Relaxed surfaces of NaSc3S4 (R-3m)

Miller indices refer to the conventional cell with roughly a = 3.7 Å, c = 37.6 Å. A slab's termination, or an adsorbate's site, needn't be the most stable one. Unless it was free, the lattice is the bulk crystal's, which may come from another functional.

A (01-18) slab (4 Na, 16 S and 12 Sc atoms), relaxed in r2SCAN:
32
Lattice="3.721 0 0 0 15.2196 0 0 0 23.2064" pbc="T T F"
S 0 3.868 7.336
Na 1.86 6.09 7.478
S 0 0.335 7.556
S 0 8.389 7.641
S 0 11.939 7.556
Sc 1.86 2.23 7.77
Sc 1.86 10.124 7.886
Sc 1.86 13.736 7.91
S 1.86 2.157 10.224
Na 0 4.31 10.177
Sc 0 0.327 10.285
S 1.86 6.436 10.301
Sc 0 8.187 10.29
S 1.86 10.1 10.341
Sc 0 12.001 10.25
S 1.86 13.771 10.376
S 0 8.235 12.831
S 0 0.35 12.905
Sc 1.86 6.459 12.921
S 0 11.906 12.865
Sc 1.86 13.819 12.916
Na 1.86 2.476 13.029
S 0 4.629 12.982
Sc 1.86 10.005 12.956
Sc 0 8.27 15.297
Sc 0 11.882 15.32
Sc 0 4.556 15.436
S 1.86 13.616 15.566
Na 0 0.696 15.729
S 1.86 6.451 15.65
S 1.86 10.067 15.651
S 1.86 2.919 15.871

A (0001) slab (2 Na, 8 S and 6 Sc atoms), relaxed in r2SCAN:
16
Lattice="3.721 0 0 0 6.4449 0 0 0 27.4615" pbc="T T F"
Na 0 6.437 7.764
S 1.86 1.083 9.299
S 0 4.284 9.313
Sc 0 2.173 10.703
Sc 1.86 5.343 10.711
S 0 0.005 12.231
S 1.86 3.216 12.24
Sc 1.86 1.074 13.731
Sc 0 4.297 13.731
S 0 2.143 15.231
S 1.86 5.377 15.222
Sc 1.86 3.25 16.751
Sc 0 6.421 16.758
S 0 4.309 18.148
S 1.86 1.065 18.163
Na 0 2.156 19.697

A (0 1 -1 11) slab (10 Na, 40 S and 30 Sc atoms), relaxed in r2SCAN:
80
Lattice="7.442 0 0 1.8605 17.2454 0 0 0 26.6362" pbc="T T F"
Na 7.442 0.49 7.422
S 1.86 2.344 7.835
S 5.582 2.344 7.835
S 1.863 5.811 8.337
S 5.579 5.811 8.337
Sc 3.721 3.986 8.362
Sc 7.442 4.01 8.376
S 1.859 9.331 8.88
S 5.583 9.331 8.88
Sc 3.721 7.497 8.966
Sc 7.442 7.49 8.96
S 1.861 12.846 9.147
S 5.581 12.835 9.156
Sc 3.719 11.151 9.357
Sc 7.444 11.152 9.355
Na 3.748 14.932 9.712
Na 7.415 14.931 9.712
S 1.86 17.136 10.097
S 5.581 17.144 10.142
Sc 1.895 1.668 10.332
Sc 5.547 1.668 10.332
S 3.721 3.514 10.783
S 7.442 3.506 10.801
Sc 1.875 5.375 11.009
Sc 5.567 5.375 11.009
S 3.721 7.132 11.407
S 7.442 7.123 11.402
Sc 1.867 8.923 11.572
Sc 5.575 8.923 11.572
S 3.72 10.737 11.781
S 7.443 10.73 11.776
Na 1.86 12.851 12.044
Na 5.582 12.845 12.053
S 3.722 14.916 12.496
S 7.441 14.916 12.496
Sc 1.861 16.676 12.698
Sc 5.581 16.679 12.693
S 1.855 1.286 12.98
S 5.587 1.286 12.98
Sc 3.721 3.099 13.287
Sc 7.442 3.107 13.349
S 1.866 4.92 13.656
S 5.576 4.92 13.656
Sc 3.721 6.775 13.938
Sc 7.442 6.772 13.943
S 1.86 8.535 14.14
S 5.582 8.535 14.14
Na 3.722 10.601 14.592
Na 7.441 10.607 14.584
S 1.861 12.715 14.855
S 5.581 12.721 14.861
Sc 3.714 14.529 15.064
Sc 7.449 14.528 15.064
S 1.86 16.32 15.23
S 5.582 16.328 15.235
Sc 1.846 0.831 15.627
Sc 5.596 0.83 15.627
S 3.721 2.7 15.835
S 7.442 2.692 15.853
Sc 1.826 4.538 16.304
Sc 5.616 4.538 16.304
S 3.721 6.315 16.54
S 7.442 6.308 16.494
Na 1.833 8.52 16.924
Na 5.609 8.52 16.924
Sc 1.862 12.301 17.279
Sc 5.58 12.299 17.281
S 3.721 10.605 17.49
S 7.442 10.616 17.48
Sc 1.86 15.954 17.67
Sc 5.582 15.961 17.676
S 3.722 14.12 17.756
S 7.441 14.12 17.756
S 1.858 0.395 18.299
S 5.584 0.395 18.299
Sc 3.721 2.196 18.261
Sc 7.442 2.22 18.275
S 1.861 3.862 18.801
S 5.581 3.862 18.801
Na 3.721 5.716 19.214

A (01-15) slab (8 Na, 32 S and 24 Sc atoms), relaxed in r2SCAN:
64
Lattice="7.442 0 0 1.8605 13.6615 0 0 0 26.752" pbc="T T F"
Na 1.86 13.218 7.41
S 3.708 11.28 7.589
S 7.455 11.279 7.589
Sc 1.861 9.797 8.344
Sc 5.581 9.844 8.327
S 3.728 7.916 8.521
S 7.435 7.916 8.522
S 3.721 4.419 9.217
S 7.442 4.415 9.221
Sc 1.86 6.226 9.225
Sc 5.582 6.226 9.23
S 7.442 0.969 9.906
Sc 1.876 2.737 9.912
Sc 5.566 2.737 9.913
S 3.72 0.995 10.014
Na 3.769 12.435 10.245
Na 7.393 12.434 10.245
S 5.581 10.268 10.746
S 1.861 10.271 10.751
Sc 3.72 8.489 11.197
Sc 7.443 8.49 11.197
S 1.861 6.766 11.628
S 5.581 6.769 11.632
Sc 3.723 5.006 11.853
Sc 7.44 5.01 11.857
S 1.854 3.164 12.32
S 5.587 3.162 12.321
Sc 3.722 1.284 12.648
Sc 7.441 1.281 12.652
S 3.72 13.233 12.991
S 7.443 13.231 12.991
Na 1.862 11.13 13.374
Na 5.58 11.126 13.378
S 3.722 9.023 13.761
S 7.441 9.025 13.761
Sc 1.859 7.31 14.104
Sc 5.583 7.313 14.1
S 3.727 5.43 14.432
S 7.436 5.432 14.431
Sc 1.858 3.588 14.899
Sc 5.584 3.584 14.895
S 3.72 1.828 15.124
S 7.443 1.825 15.12
Sc 1.862 0.105 15.555
Sc 5.58 0.104 15.555
S 1.86 11.988 16.006
S 5.581 11.984 16.001
Na 3.673 9.821 16.507
Na 7.491 9.821 16.507
S 1.861 7.599 16.738
Sc 3.705 5.857 16.84
Sc 7.458 5.857 16.839
S 5.581 7.625 16.846
Sc 3.722 2.368 17.527
Sc 7.441 2.368 17.522
S 1.861 4.175 17.535
S 5.581 4.179 17.531
S 1.854 0.678 18.231
S 5.588 0.678 18.23
Sc 1.861 12.411 18.425
Sc 5.581 12.459 18.408
S 3.734 10.975 19.163
S 7.429 10.977 19.163
Na 5.582 9.038 19.342
